Relaxed structures from a DFT study of these cases:
- tricarbonyl(cycloheptatriene)molybdenum adsorbed on a full inhibitor layer of butylphosphonic acid (bound by BuPO3H2 + OH* → PC4H10O3* + H2O; 5.4 per nm²) on amorphous Al2O3 with 7.2 OH per nm²
- the reaction [C4H10O3P]* + Mo(cht)(CO)3 → [C4H10O3P]Mo(cht)(CO)2* + CO (Mo(cht)(CO)3 = tricarbonyl(cycloheptatriene)molybdenum) at a full inhibitor layer of butylphosphonic acid (bound by BuPO3H2 + OH* → PC4H10O3* + H2O; 5.4 per nm²) on amorphous Al2O3 with 7.2 OH per nm²
- the reaction Mo(cht)(CO)3 → Mo(cht)(CO)2* + CO (Mo(cht)(CO)3 = tricarbonyl(cycloheptatriene)molybdenum) at a full inhibitor layer of butylphosphonic acid (bound by BuPO3H2 + OH* → PC4H10O3* + H2O; 5.4 per nm²) on amorphous Al2O3 with 7.2 OH per nm²
- tricarbonyl(cycloheptatriene)molybdenum adsorbed on a full inhibitor layer of butylphosphonic acid (bound by BuPO3H2 + OH* → PC4H10O3* + H2O; 5.4 per nm²), less one molecule per cell, on amorphous Al2O3 with 7.2 OH per nm²
- the reaction [C4H10O3P]* + Mo(cht)(CO)3 → [C4H10O3P]Mo(cht)(CO)2* + CO (Mo(cht)(CO)3 = tricarbonyl(cycloheptatriene)molybdenum) at a full inhibitor layer of butylphosphonic acid (bound by BuPO3H2 + OH* → PC4H10O3* + H2O; 5.4 per nm²), less one molecule per cell, on amorphous Al2O3 with 7.2 OH per nm²

They can include metastable forms and reference structures, such as a clean host or a free molecule. Learned potentials proposed many of the starting structures, and made any amorphous part.

A slab (Al36C20H59O71P5), relaxed in r2SCAN+rVV10 with the first 52 atoms held:
191
Lattice="10.3634 0 0 -0.0736 10.699 0 0 0 32.5" pbc="T T F"
H 0.559 4.656 6
H 9.607 0.713 6.199
H 5.632 10.403 6.731
O 0.467 5.129 6.829
O 9.748 10.666 6.761
H 9.216 6.821 7.071
O 5.081 10.394 7.52
H 5.85 3.325 7.611
H 1.074 0.032 7.696
O 8.667 6.339 7.703
O 9.895 2.857 7.856
O 7.309 9.059 7.923
O 7.394 1.112 8.008
O 5.21 2.731 8.013
O 2.407 3.369 8.13
Al 9.449 4.684 8.081
Al 1.776 5.05 8.104
O 2.843 6.349 8.106
Al 8.641 10.293 8.097
O 1.708 0.529 8.281
Al 1.059 2.227 8.485
Al 5.694 1.061 8.626
O 7.882 4.029 8.639
O 9.609 8.793 8.656
Al 8.473 2.212 8.85
Al 5.698 9.097 8.78
Al 8.071 7.672 8.858
O 3.776 9.044 9.201
Al 3.864 3.176 9.336
O 0.419 4.942 9.326
O 9.387 0.712 9.424
Al 3.141 7.388 9.432
O 4.031 1.361 9.509
O 6.329 7.542 9.528
Al 2.936 10.63 9.5
O 5.972 10.427 9.972
Al 6.879 4.149 10.114
O 0.801 2.328 10.245
O 5.134 4.168 10.174
Al 10.305 8.272 10.16
O 1.593 7.613 10.329
O 9.011 7.104 10.36
O 7.605 2.534 10.503
O 2.728 4.054 10.619
Al 0.226 0.58 10.739
O 4.096 6.629 10.674
Al 0.954 4.024 10.781
O 1.936 10.629 10.955
O 7.274 5.504 11.122
Al 5.875 6.843 11.183
O 9.971 9.604 11.252
Al 4.009 4.947 11.604
Al 8.895 5.955 11.709
Al 5.811 10.239 11.703
O 10.012 4.491 11.883
Al 8.182 1.923 12.068
Al 1.99 7.249 12.088
O 6.212 8.502 12.182
O 9.855 1.392 12.286
O 4.361 0.203 12.399
O 2.429 5.574 12.538
O 7.121 0.537 12.55
O 4.591 3.442 12.621
O 5.255 5.901 12.638
O 0.266 7.399 12.64
Al 2.489 10.372 12.65
Al 10.059 9.11 12.909
O 2.746 8.562 13.047
Al 4.064 1.852 13.19
O 7.747 3.239 13.224
O 2.367 1.48 13.335
O 0.846 10.265 13.426
O 8.631 5.873 13.486
Al 6.045 3.553 13.715
Al 9.534 4.285 13.653
Al 6.968 8.522 13.821
O 8.699 8.576 13.848
Al 0.606 1.298 13.875
Al 6.782 0.741 14.315
O 5.492 1.915 14.311
Al 2.204 5.232 14.28
Al 5.039 6.133 14.346
Al 9.846 6.911 14.392
O 10.059 2.812 14.538
O 0.483 5.349 14.502
O 3.356 6.574 14.681
O 6.151 9.829 14.732
O 6.259 7.294 14.851
O 2.98 3.826 14.994
O 5.782 4.705 14.986
Al 2.635 8.216 14.959
O 0.855 8.083 15.063
O 8.185 0.946 15.231
O 3.442 9.853 15.342
O 0.772 0.621 15.614
H 2.931 10.661 15.604
H 6.709 6.962 15.702
Al 8.864 2.396 15.837
H 0.509 8.26 15.949
O 9.203 7.058 16.061
Al 5.075 9.846 16.143
O 3.098 1.657 16.311
H 8.68 10.325 16.298
P 3.266 3.147 16.384
O 7.71 3.594 16.381
Al 6.035 4.639 16.832
O 2.798 7.785 16.826
H 4.767 1.252 16.856
O 4.679 3.408 16.912
P 0.124 0.543 16.974
O 5.469 0.591 17.043
H 8.35 4.119 16.997
O 4.635 6.005 17.049
O 7.141 6.146 16.98
O 9.352 10.068 16.983
O 5.159 8.469 17.197
O 9.79 1.877 17.285
H 1.089 3.567 17.275
H 2.082 5.009 17.263
P 8.655 6.334 17.292
C 2.092 3.938 17.495
P 4.11 7.355 17.498
O 9.324 5.029 17.636
H 6.329 1.234 17.984
H 2.138 0.706 18.148
H 1.46 9.754 18.12
C 1.239 0.099 18.284
O 6.363 4.232 18.636
H 9.904 7.848 18.563
H 8.22 8.323 18.566
O 6.967 1.7 18.688
C 8.883 7.461 18.679
C 2.43 3.756 18.967
H 3.415 4.213 19.138
H 2.507 2.685 19.21
C 3.848 7.303 19.278
P 6.556 2.974 19.445
H 3.606 6.265 19.513
H 5.978 7.604 19.51
H 2.964 7.9 19.514
H 4.714 9.836 19.482
H 1.3 5.456 19.619
C 0.619 0.293 19.669
H 0.44 3.948 19.728
H 9.976 10.421 19.745
H 0.345 1.347 19.799
H 4.434 2.973 19.816
C 1.419 4.404 19.902
H 9.28 5.847 20.036
C 8.74 6.797 20.045
H 8.746 3.355 20.126
C 5.062 7.797 20.076
H 7.69 6.549 20.231
O 5.23 2.665 20.276
H 7.038 9.857 20.288
C 4.956 9.282 20.396
H 1.781 9.517 20.61
H 2.513 0.436 20.673
C 7.803 3.276 20.679
C 1.507 10.566 20.768
H 5.149 7.229 21.008
H -0.015 7.83 21.018
C 6.218 9.857 21.011
H 7.584 4.279 21.059
H 8.808 8.658 21.125
H 4.114 9.428 21.079
C 9.274 7.669 21.174
H 6.132 0.189 21.322
C 1.83 4.291 21.362
H 8.237 1.311 21.463
H 2.791 4.783 21.54
H 1.941 3.244 21.662
C 7.896 2.283 21.832
H 6.534 9.281 21.886
H 1.097 4.751 22.027
C 1.005 0.038 22.164
H 6.901 2.124 22.258
H 0.009 10.162 22.276
H 0.767 1.085 22.363
H 9.839 2.895 22.522
C 9.037 7.059 22.548
H 9.499 6.071 22.622
H 7.968 6.935 22.74
C 8.83 2.777 22.931
H 1.631 10.403 22.932
H 8.513 3.777 23.246
H 9.45 7.679 23.346
H 9.13 0.832 23.844
C 8.852 1.847 24.136
H 7.867 1.797 24.604
H 9.564 2.183 24.89

A slab (Al36C20H59O71P5), relaxed in r2SCAN+rVV10 with the first 52 atoms held:
191
Lattice="10.3634 0 0 -0.0736 10.699 0 0 0 32.5" pbc="T T F"
H 0.559 4.656 6
H 9.607 0.713 6.199
H 5.632 10.403 6.731
O 0.467 5.129 6.829
O 9.748 10.666 6.761
H 9.216 6.821 7.071
O 5.081 10.394 7.52
H 5.85 3.325 7.611
H 1.074 0.032 7.696
O 8.667 6.339 7.703
O 9.895 2.857 7.856
O 7.309 9.059 7.923
O 7.394 1.112 8.008
O 5.21 2.731 8.013
O 2.407 3.369 8.13
Al 9.449 4.684 8.081
Al 1.776 5.05 8.104
O 2.843 6.349 8.106
Al 8.641 10.293 8.097
O 1.708 0.529 8.281
Al 1.059 2.227 8.485
Al 5.694 1.061 8.626
O 7.882 4.029 8.639
O 9.609 8.793 8.656
Al 8.473 2.212 8.85
Al 5.698 9.097 8.78
Al 8.071 7.672 8.858
O 3.776 9.044 9.201
Al 3.864 3.176 9.336
O 0.419 4.942 9.326
O 9.387 0.712 9.424
Al 3.141 7.388 9.432
O 4.031 1.361 9.509
O 6.329 7.542 9.528
Al 2.936 10.63 9.5
O 5.972 10.427 9.972
Al 6.879 4.149 10.114
O 0.801 2.328 10.245
O 5.134 4.168 10.174
Al 10.305 8.272 10.16
O 1.593 7.613 10.329
O 9.011 7.104 10.36
O 7.605 2.534 10.503
O 2.728 4.054 10.619
Al 0.226 0.58 10.739
O 4.096 6.629 10.674
Al 0.954 4.024 10.781
O 1.936 10.629 10.955
O 7.274 5.504 11.122
Al 5.875 6.843 11.183
O 9.971 9.604 11.252
Al 4.009 4.947 11.604
Al 8.896 5.954 11.711
Al 5.813 10.242 11.704
O 10.013 4.49 11.886
Al 8.183 1.925 12.069
Al 1.986 7.246 12.085
O 6.218 8.504 12.174
O 9.856 1.391 12.287
O 4.364 0.205 12.403
O 2.427 5.573 12.538
O 7.124 0.541 12.552
O 4.594 3.448 12.625
O 5.256 5.902 12.637
O 0.264 7.397 12.639
Al 2.493 10.372 12.652
Al 10.063 9.109 12.908
O 2.745 8.557 13.041
Al 4.067 1.858 13.191
O 7.748 3.241 13.226
O 2.371 1.481 13.342
O 0.849 10.264 13.428
O 8.628 5.874 13.487
Al 6.047 3.56 13.725
Al 9.525 4.28 13.66
Al 6.97 8.524 13.814
O 8.698 8.579 13.842
Al 0.61 1.298 13.878
Al 6.785 0.748 14.32
O 5.493 1.921 14.312
Al 2.199 5.234 14.279
Al 5.036 6.136 14.34
Al 9.839 6.913 14.395
O 10.062 2.804 14.541
O 0.477 5.348 14.507
O 3.355 6.57 14.69
O 6.147 9.833 14.714
O 6.256 7.299 14.844
Al 2.629 8.21 14.949
O 2.991 3.837 14.992
O 5.774 4.713 14.995
O 0.852 8.081 15.059
O 8.175 0.944 15.258
O 3.426 9.856 15.301
O 0.783 0.613 15.62
H 2.884 10.629 15.59
H 6.705 6.973 15.696
Al 8.873 2.392 15.851
H 0.507 8.264 15.945
O 9.191 7.091 16.062
Al 5.058 9.837 16.107
O 3.088 1.699 16.346
O 7.732 3.619 16.344
H 8.686 10.328 16.336
P 3.265 3.191 16.4
H 4.601 1.206 16.821
Al 6.044 4.656 16.843
O 2.803 7.809 16.817
O 4.674 3.445 16.941
P 0.144 0.544 16.987
O 5.365 0.594 16.994
H 8.371 4.15 16.957
O 7.14 6.163 16.983
O 9.369 10.073 17.01
O 4.626 6.017 17.093
H 1.078 3.637 17.214
H 2.081 5.072 17.241
O 5.175 8.475 17.17
O 9.815 1.882 17.294
P 8.656 6.352 17.291
C 2.074 4.001 17.473
P 4.112 7.382 17.499
O 9.337 5.047 17.606
H 6.219 1.207 17.836
H 2.184 0.683 18.111
H 1.486 9.74 18.081
C 1.283 0.086 18.271
O 6.909 1.676 18.528
O 6.433 4.224 18.629
H 9.9 7.852 18.581
H 8.212 8.312 18.605
C 8.884 7.454 18.697
C 2.346 3.808 18.958
H 2.457 2.737 19.185
H 3.293 4.311 19.204
C 3.853 7.409 19.27
P 6.507 2.901 19.355
H 5.918 6.806 19.391
H 3.176 6.581 19.498
H 3.325 8.332 19.52
H 4.37 2.964 19.58
H 0.299 3.905 19.562
H 1.112 5.438 19.598
C 0.737 0.257 19.69
H 5.601 9.388 19.655
C 1.245 4.377 19.841
H 10.071 10.432 19.796
H 0.532 1.318 19.877
H 9.287 5.819 20.04
C 5.187 7.306 20.03
O 5.119 2.608 20.082
C 8.755 6.773 20.059
H 8.663 3.063 20.227
H 7.709 6.526 20.257
H 2.711 0.202 20.537
C 5.708 8.673 20.478
H 1.815 9.355 20.502
C 7.675 2.984 20.695
H 6.78 8.605 20.682
C 1.666 10.421 20.705
H 5.065 6.662 20.907
H 7.773 0.861 21.058
H 0.028 7.72 21.084
H 8.915 8.661 21.093
H 7.495 3.92 21.232
C 9.302 7.639 21.191
C 1.535 4.203 21.323
C 7.594 1.779 21.631
H 1.673 3.147 21.574
H 2.45 4.728 21.615
H 3.914 9.173 21.6
C 4.998 9.186 21.725
H 0.72 4.587 21.941
H 6.578 1.701 22.031
H 5.289 10.211 21.961
C 1.243 10.597 22.154
H 0.271 10.135 22.337
H 1.239 0.954 22.42
H 9.601 1.911 22.377
C 8.952 7.093 22.568
H 5.235 8.56 22.589
H 9.315 6.068 22.687
H 7.868 7.077 22.712
C 8.585 1.862 22.783
H 1.964 10.139 22.834
H 8.473 10.432 23.196
H 8.429 2.8 23.329
H 9.388 7.695 23.368
C 8.454 0.681 23.734
H 7.476 0.684 24.222
H 9.218 0.699 24.513

A slab (Al36C30H67MoO74P5), relaxed in r2SCAN+rVV10 with the first 52 atoms held:
213
Lattice="10.3634 0 0 -0.0736 10.699 0 0 0 35" pbc="T T F"
H 0.559 4.656 6
H 9.607 0.713 6.199
H 5.632 10.403 6.731
O 0.467 5.129 6.829
O 9.748 10.666 6.761
H 9.216 6.821 7.071
O 5.081 10.394 7.52
H 5.85 3.325 7.611
H 1.074 0.032 7.696
O 8.667 6.339 7.703
O 9.895 2.857 7.856
O 7.309 9.059 7.923
O 7.394 1.112 8.008
O 5.21 2.731 8.013
O 2.407 3.369 8.13
Al 9.449 4.684 8.081
Al 1.776 5.05 8.104
O 2.843 6.349 8.106
Al 8.641 10.293 8.097
O 1.708 0.529 8.281
Al 1.059 2.227 8.485
Al 5.694 1.061 8.626
O 7.882 4.029 8.639
O 9.609 8.793 8.656
Al 8.473 2.212 8.85
Al 5.698 9.097 8.78
Al 8.071 7.672 8.858
O 3.776 9.044 9.201
Al 3.864 3.176 9.336
O 0.419 4.942 9.326
O 9.387 0.712 9.424
Al 3.141 7.388 9.432
O 4.031 1.361 9.509
O 6.329 7.542 9.528
Al 2.936 10.63 9.5
O 5.972 10.427 9.972
Al 6.879 4.149 10.114
O 0.801 2.328 10.245
O 5.134 4.168 10.174
Al 10.305 8.272 10.16
O 1.593 7.613 10.329
O 9.011 7.104 10.36
O 7.605 2.534 10.503
O 2.728 4.054 10.619
Al 0.226 0.58 10.739
O 4.096 6.629 10.674
Al 0.954 4.024 10.781
O 1.936 10.629 10.955
O 7.274 5.504 11.122
Al 5.875 6.843 11.183
O 9.971 9.604 11.252
Al 4.009 4.947 11.604
Al 8.896 5.954 11.709
Al 5.813 10.236 11.701
O 10.005 4.482 11.88
Al 8.186 1.916 12.064
Al 1.982 7.244 12.078
O 6.212 8.505 12.18
O 9.862 1.396 12.287
O 4.36 0.197 12.39
O 2.404 5.564 12.51
O 7.125 0.533 12.552
O 4.593 3.44 12.612
O 0.257 7.397 12.632
O 5.245 5.903 12.654
Al 2.487 10.367 12.652
Al 10.057 9.112 12.91
O 2.737 8.556 13.031
Al 4.073 1.846 13.169
O 7.757 3.234 13.217
O 2.375 1.479 13.338
O 0.841 10.269 13.437
O 8.625 5.869 13.483
Al 6.053 3.55 13.699
Al 9.514 4.271 13.651
Al 6.96 8.53 13.824
O 8.69 8.586 13.84
Al 0.61 1.306 13.876
Al 2.186 5.228 14.246
Al 6.787 0.743 14.32
O 5.493 1.912 14.295
Al 5.047 6.111 14.387
Al 9.844 6.906 14.378
O 0.473 5.338 14.49
O 10.048 2.805 14.557
O 3.339 6.549 14.645
O 6.136 9.84 14.743
O 6.262 7.3 14.851
Al 2.638 8.181 14.935
O 2.972 3.819 14.965
O 5.847 4.688 14.978
O 0.862 8.078 15.044
O 8.192 0.931 15.239
O 3.429 9.831 15.298
O 0.867 0.67 15.628
H 2.803 10.536 15.567
H 6.72 6.972 15.699
Al 8.866 2.374 15.873
H 0.509 8.255 15.928
O 9.218 7.086 16.041
Al 5.055 9.844 16.149
O 3.154 1.725 16.35
H 8.764 10.276 16.258
P 3.291 3.267 16.391
O 7.704 3.537 16.473
H 4.104 1.308 16.679
O 2.819 7.78 16.804
O 4.687 3.487 16.894
Al 6.091 4.64 16.852
O 4.686 6.045 16.867
O 9.454 10.019 16.923
P 0.19 0.522 16.976
O 5.222 0.63 16.989
H 8.372 4.105 17.037
O 7.18 6.154 16.962
H 1.078 3.664 17.135
H 2.087 5.082 17.2
O 5.166 8.486 17.212
O 9.803 1.824 17.307
P 8.693 6.337 17.267
C 2.067 4.012 17.442
O 9.364 5.017 17.548
P 4.141 7.335 17.453
H 5.562 1.009 17.84
H 1.63 9.752 17.967
C 1.331 0.048 18.247
H 2.183 0.729 18.178
H 8.322 8.319 18.547
H 9.987 7.782 18.552
O 6.306 4.358 18.675
C 8.952 7.433 18.665
C 2.279 3.842 18.941
H 2.107 2.801 19.242
H 3.324 4.052 19.195
H 1.376 5.763 19.25
C 3.931 7.113 19.219
O 5.855 1.849 19.276
H 3.731 6.048 19.347
H 8.738 3.005 19.445
H 6.062 7.382 19.411
H 0.314 4.421 19.541
P 6.389 3.184 19.644
H 3.039 7.647 19.552
H 4.784 9.631 19.577
C 0.768 0.031 19.669
C 1.337 4.765 19.705
H 10.166 10.098 19.72
H 0.454 1.042 19.949
H 9.264 5.802 20.019
C 8.784 6.781 20.034
C 5.166 7.555 20.013
H 7.726 6.599 20.241
H 7.188 9.48 20.19
C 8.06 3.131 20.296
H 2.056 9.212 20.285
C 5.095 9.019 20.43
H 2.737 0.131 20.509
C 1.765 10.211 20.624
H 8.249 4.129 20.703
H 8.375 1.088 20.924
O 5.49 3.763 20.921
H 5.506 4.727 20.858
H 5.264 6.942 20.917
H 0.118 7.651 21.003
C 6.417 9.539 20.963
H 9.041 8.643 21.083
C 1.65 4.848 21.183
C 9.395 7.611 21.154
H 4.317 9.122 21.194
H 6.341 10.586 21.252
C 8.276 2.077 21.38
H 2.69 5.136 21.365
H 0.041 2.187 21.719
H 1.495 3.878 21.651
H 1.01 5.565 21.7
H 6.753 8.96 21.827
H 4.598 0.741 21.999
H 7.389 2.035 22.018
H 2.698 2.108 21.994
C 1.359 10.145 22.086
H 0.462 9.541 22.222
C 9.478 2.37 22.275
H 1.231 0.435 22.491
H 9.483 3.433 22.536
C 9.075 7.055 22.532
H 9.408 6.021 22.636
H 7.997 7.058 22.716
H 2.155 9.702 22.689
C 4.468 1.337 22.897
C 3.295 2.165 22.897
H 9.327 0.48 23.339
Mo 5.144 3.586 23.259
H 9.55 7.632 23.327
C 4.772 5.503 23.378
H 6.387 0.722 23.533
H 2.096 3.779 23.546
O 4.536 6.638 23.489
C 9.448 1.545 23.554
C 5.519 1.31 23.816
C 2.905 3.123 23.847
C 6.907 4.214 23.772
H 0 1.665 24.138
H 8.613 1.86 24.182
O 7.939 4.555 24.196
C 5.603 2.163 24.955
C 3.594 3.46 25.023
C 0.325 4.753 25.345
H 6.568 2.182 25.451
H 3.256 4.357 25.53
C 4.402 2.471 25.817
H 3.831 1.577 26.1
O 10.304 4.145 26.212
H 4.742 2.95 26.734

A slab (Al36C29H67MoO73P5), relaxed in r2SCAN+rVV10 with the first 52 atoms held:
211
Lattice="10.3634 0 0 -0.0736 10.699 0 0 0 35" pbc="T T F"
H 0.559 4.656 6
H 9.607 0.713 6.199
H 5.632 10.403 6.731
O 0.467 5.129 6.829
O 9.748 10.666 6.761
H 9.216 6.821 7.071
O 5.081 10.394 7.52
H 5.85 3.325 7.611
H 1.074 0.032 7.696
O 8.667 6.339 7.703
O 9.895 2.857 7.856
O 7.309 9.059 7.923
O 7.394 1.112 8.008
O 5.21 2.731 8.013
O 2.407 3.369 8.13
Al 9.449 4.684 8.081
Al 1.776 5.05 8.104
O 2.843 6.349 8.106
Al 8.641 10.293 8.097
O 1.708 0.529 8.281
Al 1.059 2.227 8.485
Al 5.694 1.061 8.626
O 7.882 4.029 8.639
O 9.609 8.793 8.656
Al 8.473 2.212 8.85
Al 5.698 9.097 8.78
Al 8.071 7.672 8.858
O 3.776 9.044 9.201
Al 3.864 3.176 9.336
O 0.419 4.942 9.326
O 9.387 0.712 9.424
Al 3.141 7.388 9.432
O 4.031 1.361 9.509
O 6.329 7.542 9.528
Al 2.936 10.63 9.5
O 5.972 10.427 9.972
Al 6.879 4.149 10.114
O 0.801 2.328 10.245
O 5.134 4.168 10.174
Al 10.305 8.272 10.16
O 1.593 7.613 10.329
O 9.011 7.104 10.36
O 7.605 2.534 10.503
O 2.728 4.054 10.619
Al 0.226 0.58 10.739
O 4.096 6.629 10.674
Al 0.954 4.024 10.781
O 1.936 10.629 10.955
O 7.274 5.504 11.122
Al 5.875 6.843 11.183
O 9.971 9.604 11.252
Al 4.009 4.947 11.604
Al 8.896 5.954 11.709
Al 5.813 10.236 11.701
O 10.005 4.482 11.88
Al 8.185 1.916 12.065
Al 1.982 7.244 12.078
O 6.212 8.506 12.181
O 9.861 1.396 12.287
O 4.36 0.197 12.39
O 2.404 5.564 12.51
O 7.125 0.533 12.552
O 4.593 3.44 12.612
O 0.257 7.397 12.632
O 5.245 5.904 12.654
Al 2.487 10.367 12.652
Al 10.057 9.112 12.91
O 2.737 8.556 13.031
Al 4.072 1.847 13.168
O 7.757 3.234 13.218
O 2.375 1.479 13.338
O 0.841 10.269 13.436
O 8.625 5.869 13.483
Al 6.053 3.55 13.7
Al 9.515 4.271 13.651
Al 6.96 8.531 13.825
O 8.69 8.586 13.84
Al 0.61 1.306 13.875
Al 2.186 5.228 14.246
Al 6.786 0.744 14.321
O 5.492 1.912 14.296
Al 5.048 6.111 14.387
Al 9.844 6.906 14.379
O 0.473 5.338 14.49
O 10.048 2.806 14.557
O 3.34 6.549 14.645
O 6.136 9.84 14.745
O 6.262 7.301 14.851
Al 2.639 8.181 14.936
O 2.97 3.819 14.966
O 5.847 4.689 14.979
O 0.862 8.078 15.044
O 8.191 0.932 15.24
O 3.43 9.831 15.298
O 0.866 0.67 15.627
H 2.802 10.535 15.566
H 6.72 6.972 15.7
Al 8.866 2.375 15.873
H 0.51 8.254 15.929
O 9.22 7.086 16.042
Al 5.055 9.845 16.152
H 8.761 10.281 16.256
O 3.152 1.725 16.351
P 3.291 3.268 16.392
O 7.704 3.539 16.475
H 4.098 1.31 16.68
O 2.819 7.779 16.804
O 4.688 3.486 16.891
Al 6.09 4.642 16.854
O 4.685 6.044 16.868
O 9.451 10.02 16.921
P 0.189 0.521 16.974
O 5.224 0.629 16.994
H 8.372 4.106 17.04
O 7.179 6.155 16.962
H 1.079 3.663 17.138
H 2.086 5.082 17.201
O 5.166 8.485 17.213
O 9.804 1.824 17.305
P 8.692 6.338 17.268
C 2.068 4.012 17.444
P 4.14 7.335 17.454
O 9.363 5.019 17.552
H 5.554 1.008 17.847
H 1.625 9.747 17.964
C 1.331 0.045 18.244
H 2.184 0.722 18.172
H 8.319 8.322 18.545
H 9.985 7.787 18.551
O 6.299 4.364 18.676
C 8.95 7.437 18.665
C 2.281 3.842 18.943
H 2.11 2.802 19.244
H 3.326 4.053 19.197
H 1.373 5.761 19.243
C 3.928 7.112 19.219
O 5.819 1.864 19.293
H 3.732 6.046 19.347
H 8.723 2.968 19.412
H 6.058 7.382 19.421
H 0.316 4.418 19.549
H 3.033 7.643 19.55
P 6.381 3.192 19.648
H 4.774 9.632 19.569
C 0.771 0.032 19.667
C 1.339 4.767 19.705
H 10.169 10.1 19.722
H 0.459 1.043 19.945
H 9.267 5.81 20.022
C 8.783 6.787 20.034
C 5.159 7.559 20.017
H 7.725 6.602 20.241
H 7.179 9.486 20.187
C 8.061 3.116 20.272
H 2.059 9.212 20.281
C 5.086 9.025 20.426
H 2.744 0.132 20.497
C 1.771 10.213 20.618
H 8.275 4.115 20.665
H 8.363 1.076 20.916
O 5.514 3.789 20.939
H 5.553 4.754 20.882
H 5.252 6.952 20.925
H 0.112 7.666 21.004
C 6.406 9.551 20.957
H 9.031 8.652 21.081
C 1.657 4.864 21.182
C 9.389 7.621 21.154
H 4.307 9.131 21.189
H 6.327 10.601 21.235
C 8.275 2.069 21.364
H 2.698 5.15 21.358
H 0.043 2.173 21.691
H 1.498 3.901 21.663
H 1.02 5.591 21.688
H 6.741 8.981 21.828
H 4.591 0.78 21.999
H 7.392 2.04 22.007
H 2.697 2.153 22.014
C 1.374 10.151 22.083
H 0.474 9.554 22.225
C 9.483 2.36 22.25
H 1.256 0.443 22.488
H 9.492 3.422 22.51
C 9.067 7.066 22.531
H 9.4 6.031 22.636
H 7.989 7.068 22.713
H 2.171 9.703 22.681
C 4.468 1.368 22.903
C 3.3 2.204 22.914
H 9.34 0.471 23.319
Mo 5.163 3.607 23.277
H 9.539 7.646 23.327
C 4.808 5.526 23.405
H 6.387 0.739 23.524
C 9.455 1.537 23.531
O 4.574 6.662 23.518
H 2.109 3.817 23.579
C 5.522 1.326 23.818
C 6.939 4.216 23.787
C 2.92 3.157 23.871
H 0.003 1.666 24.118
H 8.615 1.849 24.155
O 7.976 4.54 24.207
C 5.615 2.164 24.966
C 3.618 3.481 25.046
H 6.58 2.171 25.461
H 3.287 4.373 25.564
C 4.416 2.475 25.83
H 3.837 1.583 26.102
H 4.759 2.94 26.753
